Relaxed structures from a DFT study of an O vacancy in a stack of orthorhombic Hf0.5Zr0.5O2 between TiN(111) electrodes with 5.6 more O per nm²

They can include metastable forms and reference structures, such as a clean host or a free molecule. Learned potentials proposed many of the starting structures, and made any amorphous part.

A periodic cell (Hf36N60O161Ti80Zr36, net moment 2.1 μB), relaxed in HSE06:
373
Lattice="15.1531 0 0 0 10.5307 0 -0.4786 1.3889 25.1728" pbc="T T T"
Ti 10.672 2.448 0.032
Ti 9.21 5.054 0.05
Ti 10.77 7.756 0.029
Ti 12.254 10.419 0.024
Ti 7.681 2.407 0.078
Ti 1.716 2.49 0.086
Ti 3.223 5.057 0.074
Ti 12.31 5.175 0.067
Ti 7.7 7.689 0.055
Ti 1.693 7.771 0.088
Ti 3.195 10.313 0.058
Ti 9.232 10.334 0.072
N 1.672 0.723 1.129
N 10.744 0.738 1.143
N 4.709 0.755 1.129
N 13.764 0.836 1.09
N 0.189 3.435 1.102
N 6.19 3.403 1.124
N 12.247 3.431 1.053
N 1.668 5.994 1.119
N 4.709 6.038 1.143
N 10.767 5.98 1.097
N 0.132 8.683 1.087
N 6.202 8.669 1.121
N 12.285 8.686 1.096
N 7.744 0.716 1.171
N 9.183 3.328 1.182
N 3.186 3.38 1.203
N 7.753 5.986 1.155
N 13.775 6.065 1.184
N 3.162 8.643 1.195
N 9.218 8.598 1.156
Ti 6.255 1.597 2.336
Ti 9.245 1.625 2.306
Ti 0.151 1.654 2.29
Ti 3.176 1.663 2.278
Ti 12.267 1.703 2.262
Ti 1.696 4.308 2.32
Ti 7.673 4.307 2.318
Ti 10.721 4.283 2.271
Ti 13.821 4.298 2.258
Ti 0.142 6.912 2.309
Ti 3.218 6.949 2.294
Ti 6.261 6.872 2.323
Ti 9.253 6.892 2.295
Ti 12.274 6.963 2.284
Ti 4.669 9.449 2.348
Ti 1.709 9.575 2.333
Ti 7.69 9.575 2.332
Ti 10.746 9.563 2.272
Ti 13.799 9.575 2.252
Ti 4.691 4.19 2.375
N 1.666 2.535 3.533
N 10.755 2.509 3.536
N 13.78 2.549 3.512
N 0.155 5.165 3.533
N 12.27 5.166 3.525
N 1.661 7.794 3.529
N 10.761 7.774 3.535
N 13.785 7.808 3.525
N 0.151 10.429 3.523
N 12.278 10.438 3.512
N 4.702 2.51 3.569
N 7.714 2.493 3.568
N 6.194 5.124 3.573
N 9.213 5.138 3.562
N 3.188 5.153 3.557
N 4.706 7.778 3.578
N 7.721 7.76 3.564
N 3.187 10.414 3.555
N 6.194 10.386 3.569
N 9.216 10.393 3.561
Ti 10.745 0.736 4.786
Ti 1.627 0.773 4.79
Ti 4.673 0.774 4.763
Ti 13.792 0.765 4.767
Ti 0.128 3.403 4.783
Ti 3.177 3.369 4.844
Ti 6.237 3.359 4.848
Ti 9.266 3.383 4.784
Ti 12.285 3.399 4.773
Ti 1.638 6.037 4.794
Ti 4.676 6.032 4.761
Ti 7.691 5.974 4.849
Ti 10.75 5.997 4.794
Ti 13.803 6.028 4.796
Ti 3.172 8.633 4.845
Ti 6.235 8.626 4.847
Ti 9.267 8.633 4.781
Ti 0.119 8.674 4.784
Ti 12.289 8.663 4.779
Ti 7.692 0.705 4.856
N 0.141 1.675 5.947
N 3.159 1.664 5.923
N 12.252 1.687 5.918
N 1.654 4.318 5.948
N 10.757 4.304 5.903
N 3.176 6.93 5.93
N 12.261 6.947 5.939
N 1.66 9.581 5.945
N 10.759 9.575 5.899
N 13.77 9.574 5.939
N 6.17 1.586 6.013
N 9.237 1.624 5.963
N 7.753 4.229 6.011
N 4.689 4.272 5.983
N 13.763 4.305 5.953
N 6.177 6.845 6.011
N 0.161 6.94 5.953
N 9.243 6.889 5.967
N 4.687 9.543 5.977
N 7.756 9.492 6.009
Ti 1.692 2.565 7.013
Ti 10.744 2.593 6.998
Ti 13.771 2.552 7.038
Ti 3.166 5.223 7.023
Ti 12.21 5.189 7.011
Ti 1.702 7.829 7.022
Ti 13.798 7.827 7.03
Ti 10.751 7.865 7.004
Ti 0.148 10.46 7.035
Ti 3.171 10.498 7.023
Ti 12.233 10.471 6.989
Ti 4.658 2.496 7.116
Ti 7.712 2.456 7.071
Ti 6.186 5.053 7.121
Ti 9.262 5.14 7.092
Ti 0.136 5.188 7.053
Ti 7.719 7.723 7.078
Ti 4.68 7.771 7.108
Ti 6.187 10.323 7.115
Ti 9.267 10.402 7.093
O 10.741 0.851 8.24
O 1.598 0.855 8.294
O 3.157 3.485 8.28
O 12.28 3.451 8.298
O 1.643 6.104 8.329
O 10.742 6.131 8.265
O 3.169 8.757 8.27
O 12.317 8.761 8.277
O 4.551 0.627 8.524
O 7.532 0.579 8.497
O 13.954 0.726 8.47
O 6.348 3.193 8.495
O 9.335 3.259 8.487
O -0.037 3.418 8.504
O 7.53 5.834 8.487
O 4.551 5.891 8.515
O 14.017 6.037 8.51
O 6.36 8.471 8.505
O 9.349 8.513 8.49
O -0.043 8.659 8.51
Hf 0.408 1.785 9.788
Hf 13.481 4.321 9.782
Hf 0.453 7.005 9.778
Hf 13.447 9.65 9.759
Hf 5.859 1.54 9.89
Hf 8.048 4.173 9.877
Hf 5.844 6.796 9.889
Hf 8.035 9.439 9.86
Hf 10.64 1.924 9.994
Hf 3.252 4.57 10.032
Hf 10.592 7.157 10.032
Hf 3.292 9.83 10.03
O 12.078 5.771 10.627
O 12.087 11.062 10.597
O 1.734 3.189 10.68
O 9.235 5.731 10.729
O 1.833 8.437 10.662
O 9.304 11.045 10.741
O 4.568 3.117 10.773
O 4.612 8.394 10.794
O 12.014 8.508 10.81
O 1.905 0.63 10.861
O 7.236 2.552 10.913
O 12.021 3.256 10.858
O 6.614 5.143 10.867
O 1.887 5.902 10.891
O 7.246 7.786 10.905
O 6.67 10.44 10.911
O 14.565 5.756 11.117
O 14.496 8.405 11.117
O 9.502 3.287 11.227
O 4.407 5.927 11.245
O 9.452 8.619 11.185
O 14.585 11.053 11.156
O 4.431 0.664 11.258
Zr 10.872 10.03 12.049
Zr 13.14 1.963 12.081
Zr 3.043 2.119 12.091
Zr 10.891 4.68 12.098
Zr 3.069 7.387 12.102
Zr 0.873 4.565 12.21
Zr 13.03 7.194 12.152
Zr 0.915 9.826 12.177
O 10.666 6.799 12.258
Zr 8.476 1.689 12.401
Zr 5.435 4.33 12.412
Zr 8.477 7.017 12.414
Zr 5.438 9.624 12.44
O 6.864 3.14 13.438
O 11.828 3.209 13.397
O 12.394 5.659 13.391
O 7.077 5.781 13.393
O 6.898 8.409 13.413
O 11.91 8.533 13.396
O 7.029 11.037 13.433
O 12.304 10.985 13.392
O 2.105 11.119 13.442
O 1.653 3.072 13.461
O 2.116 5.871 13.456
O 1.661 8.349 13.455
O 9.608 10.551 13.645
O 4.315 2.68 13.668
O 4.34 7.955 13.682
O 9.654 5.221 13.753
O 14.196 2.427 13.931
O 14.205 7.711 13.855
O -0.217 10.353 13.895
O -0.184 5.083 13.969
O 9.22 2.585 14.06
O 4.706 5.255 14.073
O 9.208 7.88 14.111
O 4.686 10.527 14.103
Hf 10.937 1.615 14.576
Hf 10.933 6.879 14.567
Hf 0.714 1.57 14.725
Hf 5.826 1.652 14.722
Hf 13.258 4.182 14.652
Hf 3.021 4.259 14.668
Hf 8.101 4.255 14.705
Hf 0.713 6.852 14.721
Hf 5.853 6.902 14.707
Hf 3.017 9.518 14.68
Hf 13.245 9.506 14.666
Hf 8.097 9.55 14.712
O 11.861 2.976 15.903
O 12.186 5.617 15.861
O 11.855 8.249 15.889
O 12.19 10.879 15.917
O 1.762 2.962 15.976
O 6.798 3.012 15.994
O 2.087 5.597 15.99
O 7.127 5.645 15.954
O 1.77 8.223 15.982
O 6.805 8.286 15.975
O 2.073 10.855 15.993
O 7.121 10.922 15.973
O 9.826 6.368 16.347
O 9.814 1.086 16.361
O 4.135 3.719 16.396
O 4.13 8.986 16.413
O 14.257 8.963 16.427
O -0.301 1.048 16.482
O 4.769 1.142 16.504
O 14.233 3.698 16.466
O 9.153 3.753 16.463
O -0.294 6.331 16.474
O 4.779 6.407 16.478
O 9.148 9.044 16.482
Zr 8.206 1.978 17.235
Zr 13.195 1.961 17.214
Zr 10.829 4.621 17.16
Zr 8.22 7.241 17.233
Zr 13.196 7.241 17.183
Zr 10.814 9.886 17.212
Zr 3.117 1.987 17.292
Zr 0.714 4.594 17.27
Zr 5.751 4.619 17.258
Zr 3.13 7.239 17.283
Zr 0.71 9.857 17.301
Zr 5.749 9.886 17.252
O 12.186 5.886 18.423
O 11.824 3.251 18.46
O 7.133 5.93 18.508
O 11.842 8.512 18.453
O 7.141 11.185 18.522
O 12.18 11.156 18.519
O 1.755 3.298 18.576
O 6.804 3.302 18.566
O 2.076 5.922 18.576
O 1.771 8.561 18.588
O 6.788 8.562 18.559
O 2.07 11.199 18.584
O 14.239 2.564 18.946
O 9.781 5.223 18.882
O 14.242 7.874 18.925
O 4.141 2.627 19.022
O 9.187 2.575 18.978
O -0.316 5.222 18.988
O 4.708 5.239 18.969
O 4.15 7.886 19.014
O 9.19 7.854 18.966
O -0.306 10.475 19.039
O 4.722 10.507 18.98
O 9.794 10.479 18.962
Hf 13.148 4.302 19.709
Hf 10.874 6.927 19.728
Hf 0.694 1.7 19.82
Hf 5.815 1.701 19.766
Hf 10.84 1.691 19.768
Hf 3.081 4.338 19.845
Hf 8.199 4.327 19.795
Hf 0.681 6.956 19.78
Hf 5.814 6.955 19.761
Hf 13.156 9.546 19.761
Hf 3.125 9.594 19.836
Hf 8.158 9.572 19.792
O 12.141 5.628 20.945
O 11.842 3.008 21.04
O 11.804 8.292 21.015
O 7.085 5.615 21.07
O 7.093 10.892 21.083
O 12.188 10.965 21.135
O 1.713 3.012 21.164
O 6.775 3.012 21.172
O 2.055 5.671 21.186
O 1.685 8.292 21.193
O 6.796 8.252 21.173
O 2.108 10.91 21.179
O 9.688 6.283 21.32
O 14.207 3.665 21.362
O 4.715 6.314 21.399
O -0.372 6.38 21.419
O 14.155 8.995 21.432
O 4.73 11.592 21.415
O 9.724 11.56 21.409
O 4.124 3.68 21.549
O 9.222 3.655 21.456
O 9.194 8.923 21.48
O -0.313 11.58 21.534
O 4.13 8.916 21.553
Zr 8.187 1.961 22.242
Zr 10.804 9.856 22.219
Zr 3.148 1.98 22.253
Zr 13.266 2.094 22.332
Zr 10.831 4.716 22.316
Zr 3.147 7.175 22.289
Zr 8.188 7.154 22.266
Zr 0.59 9.833 22.267
Zr 5.685 4.731 22.406
Zr 0.431 4.755 22.383
Zr 5.677 9.986 22.415
Zr 13.237 7.3 22.534
O 11.688 6.316 23.342
O 14.055 5.529 23.62
O 11.908 8.869 23.648
O 11.861 3.224 23.724
O 7.011 5.867 23.73
O -0.279 3.065 23.845
O 4.229 5.709 23.838
O -0.227 8.405 23.815
O 4.231 10.95 23.845
O 7.132 11.041 23.773
O 5.741 3.213 23.887
O 9.598 5.262 23.851
O 1.45 5.642 23.947
O 5.729 8.488 23.901
O 1.235 10.868 23.941
O 13.334 11.228 23.896
O 8.656 2.816 24.015
O 2.748 2.934 24.008
O 8.714 8.146 23.988
O 2.737 8.229 23.997
O 10.221 10.876 23.98
Ti 13.38 3.997 25.077
Ti -0.381 6.631 25.117
Ti 5.709 6.645 25.138
Ti 13.305 9.122 25.09
Ti -0.322 11.864 25.139
Ti 5.729 11.894 25.133
Ti 4.191 3.991 25.158
Ti 4.171 9.259 25.161
